Relaxed structures: Fm-3m ScS(100) on Cmc21 Bi2SiO5(110)

6 cells of ScS(100) on 2 of Bi2SiO5(110), with [001] along [001]; the film is strained by +3.0% and +2.0% in the plane and −0.6% along its normal. The learned potential PET-MAD placed the film on the substrate, for up to three pairs of terminations. DFT then relaxed up to 6 Å on each side of the interface, with the rest of the substrate held and the rest of the film rigid, and the same atoms of each slab alone.

The interface (32 Bi, 80 O, 30 S, 30 Sc and 16 Si atoms), relaxed in r2SCAN+rVV10:
188
Lattice="5.3101 0 0 0 16.0916 0 0 0 46.08" pbc="T T F"
Bi 4.846 4.346 6.568
Bi 4.846 12.392 6.568
O 3.321 5.763 7.057
O 3.321 13.808 7.057
O 3.7 2.759 7.159
O 3.7 10.805 7.159
O 3.202 0.245 8.189
O 0.659 3.653 8.174
O 3.202 8.29 8.189
O 0.659 11.699 8.174
Si 3.053 6.719 8.335
Si 3.053 14.765 8.335
Bi 5.043 1.538 8.361
Bi 5.043 9.583 8.361
O 1.515 6.429 8.899
O 1.515 14.475 8.899
O 4.144 6.163 9.459
O 4.144 14.209 9.459
Bi 2.441 3.776 9.682
Bi 2.441 11.821 9.682
Si 0.353 6.205 10.074
Si 0.353 14.251 10.074
O 4.101 2.148 10.171
O 4.101 10.194 10.171
O 1.429 2.044 10.362
O 1.429 10.09 10.362
O 0.705 4.795 10.752
O 0.705 12.841 10.752
O 0.42 7.441 11.095
O 0.42 15.487 11.095
Bi 2.646 0.336 11.243
Bi 2.646 8.382 11.243
Bi 5.302 2.786 11.92
Bi 5.302 10.832 11.92
O 3.047 3.943 11.99
O 3.047 11.989 11.99
O 4.106 1.097 12.803
O 4.106 9.143 12.803
O 1.451 1.062 12.901
O 3.047 6.556 12.934
O 1.451 9.107 12.901
O 3.047 14.602 12.934
Si 2.939 4.976 13.218
Si 2.939 13.022 13.218
Bi 0.021 7.507 13.555
Bi 0.021 15.553 13.555
O 1.522 4.688 14.017
O 1.522 12.733 14.017
O 4.177 4.599 14.262
O 4.177 12.645 14.262
Bi 2.676 1.78 14.724
Bi 2.676 9.825 14.724
Si 0.284 4.311 15.06
Si 0.284 12.357 15.06
O 0.392 2.731 15.345
O 0.392 10.777 15.345
O 4.106 0.179 15.378
O 4.106 8.225 15.378
O 1.451 0.144 15.476
O 1.451 8.19 15.476
O 0.392 5.344 16.289
O 0.392 13.39 16.289
Bi 2.676 6.473 16.419
Bi 2.676 14.518 16.419
Bi 0.021 0.957 17.001
Bi 0.021 9.003 17.001
O 3.047 2.085 17.132
O 3.047 10.131 17.132
O 4.106 7.285 17.945
O 4.106 15.331 17.945
O 1.451 7.25 18.043
O 1.451 15.296 18.043
O 3.047 4.699 18.076
O 3.047 12.744 18.076
Si 2.939 3.119 18.36
Si 2.939 11.165 18.36
Bi 0.021 5.65 18.696
Bi 0.021 13.696 18.696
O 1.522 2.83 19.159
O 1.522 10.876 19.159
O 4.177 2.742 19.403
O 4.177 10.788 19.403
Bi 2.676 7.968 19.866
Bi 2.676 16.014 19.866
Si 0.284 2.453 20.202
Si 0.284 10.499 20.202
O 0.392 0.874 20.486
O 4.106 6.368 20.519
O 0.392 8.919 20.486
O 4.106 14.414 20.519
O 1.451 6.332 20.618
O 1.451 14.378 20.618
O 0.403 3.486 21.437
O 0.4 11.58 21.374
Bi 2.72 12.664 21.443
Bi 2.67 4.647 21.612
Bi 0.013 7.125 22.166
Bi 0.025 15.135 22.199
O 2.997 8.083 22.366
O 3.089 0.044 22.547
O 3.152 10.768 22.833
O 4.19 5.427 23.026
O 1.455 13.402 23.031
O 3.22 2.718 23.078
O 4.07 13.403 23.093
O 1.554 5.329 23.411
Si 3.009 9.295 23.422
Si 2.991 1.225 23.629
Bi 0.024 11.744 23.716
Bi 5.208 3.723 23.854
O 1.505 1.099 24.344
O 4.322 9.048 24.415
O 1.678 9.279 24.398
O 4.18 1.066 24.842
Bi 2.442 14.145 24.833
O 0.319 14.933 24.88
Bi 2.642 6.181 25.11
Si 0.329 0.389 25.284
Si 0.385 8.718 25.281
O 3.843 4.379 25.448
O 0.512 7.146 25.426
O 1.49 12.386 25.449
Bi 3.187 11.257 26.183
Bi 2.482 3.051 26.504
O 0.31 9.649 26.611
O 0.757 0.559 26.828
O 1.667 5.125 26.833
O 3.613 13.214 27
Sc 1.105 10.416 28.261
Sc 0.985 0.099 28.719
Sc 1.253 5.389 28.698
Sc 3.732 13.501 28.839
S 3.662 0.056 28.996
S 3.906 5.394 29.039
S 1.26 7.975 29.044
S 1.07 13.447 29.017
S 1.046 2.74 29.114
S 3.856 10.659 29.132
Sc 3.752 2.74 29.219
Sc 3.91 8.001 29.249
S 1.1 0.012 31.56
Sc 3.757 0.066 31.631
S 1.185 5.376 31.589
Sc 3.843 5.379 31.635
S 1.167 10.733 31.591
Sc 1.118 13.418 31.63
S 3.774 13.419 31.608
Sc 1.132 2.682 31.678
S 3.783 2.707 31.711
S 3.85 8.03 31.707
Sc 1.202 8.069 31.653
Sc 3.82 10.668 31.676
Sc 1.146 0.007 34.238
S 3.801 0.007 34.238
S 1.146 2.689 34.238
Sc 3.801 2.689 34.238
Sc 1.146 5.371 34.238
S 3.801 5.371 34.238
S 1.146 8.053 34.238
Sc 3.801 8.053 34.238
Sc 1.146 10.735 34.238
S 3.801 10.735 34.238
S 1.146 13.417 34.238
Sc 3.801 13.417 34.238
S 1.145 0.003 36.77
Sc 3.802 0.005 36.84
Sc 1.147 2.687 36.84
S 3.8 2.685 36.77
S 1.145 5.367 36.77
Sc 3.802 5.369 36.84
S 3.8 8.049 36.77
Sc 1.147 8.051 36.84
S 1.145 10.731 36.77
Sc 3.802 10.733 36.84
Sc 1.147 13.415 36.84
S 3.8 13.413 36.77
Sc 1.145 0.005 39.223
Sc 3.8 2.687 39.223
Sc 1.145 5.369 39.223
Sc 3.8 8.051 39.223
Sc 1.145 10.733 39.223
Sc 3.8 13.415 39.223
S 3.8 0.005 39.499
S 1.145 2.687 39.499
S 3.8 5.369 39.499
S 1.145 8.051 39.499
S 3.8 10.733 39.499
S 1.145 13.415 39.499

The strained slab of Fm-3m ScS(100) alone (30 S and 30 Sc atoms), relaxed in r2SCAN+rVV10:
60
Lattice="5.3101 0 0 0 16.0916 0 0 0 24" pbc="T T F"
S 3.842 0.005 6.691
S 1.187 2.687 6.691
S 3.842 5.369 6.691
S 1.187 8.05 6.691
S 3.842 10.733 6.691
S 1.187 13.414 6.691
Sc 1.187 0.005 7.011
Sc 3.842 2.686 7.011
Sc 1.186 5.369 7.011
Sc 3.841 8.051 7.011
Sc 1.187 10.732 7.011
Sc 3.841 13.415 7.011
Sc 3.842 0.007 9.357
Sc 1.187 2.685 9.357
Sc 3.842 5.369 9.357
Sc 1.188 8.052 9.357
Sc 3.842 10.73 9.357
Sc 1.187 13.415 9.357
S 1.187 0.004 9.467
S 3.842 2.688 9.467
S 1.187 5.368 9.467
S 3.843 8.05 9.467
S 1.187 10.733 9.467
S 3.843 13.414 9.467
Sc 1.188 0.008 12.004
S 3.843 0.008 12.004
S 1.188 2.69 12.004
Sc 3.843 2.69 12.004
Sc 1.188 5.372 12.004
S 3.843 5.372 12.004
S 1.188 8.053 12.004
Sc 3.843 8.053 12.004
Sc 1.188 10.736 12.004
S 3.843 10.736 12.004
S 1.188 13.417 12.004
Sc 3.843 13.417 12.004
S 1.187 0.003 14.536
S 3.842 2.685 14.536
S 1.187 5.367 14.536
S 3.842 8.049 14.536
S 1.187 10.731 14.536
S 3.842 13.413 14.536
Sc 3.844 0.005 14.605
Sc 1.189 2.688 14.605
Sc 3.844 5.369 14.605
Sc 1.189 8.051 14.605
Sc 3.844 10.733 14.605
Sc 1.189 13.415 14.605
Sc 1.187 0.006 16.988
Sc 3.842 2.688 16.988
Sc 1.187 5.37 16.988
Sc 3.842 8.052 16.988
Sc 1.187 10.734 16.988
Sc 3.842 13.415 16.988
S 3.842 0.006 17.265
S 1.187 2.688 17.265
S 3.842 5.369 17.265
S 1.187 8.051 17.265
S 3.842 10.733 17.265
S 1.187 13.415 17.265
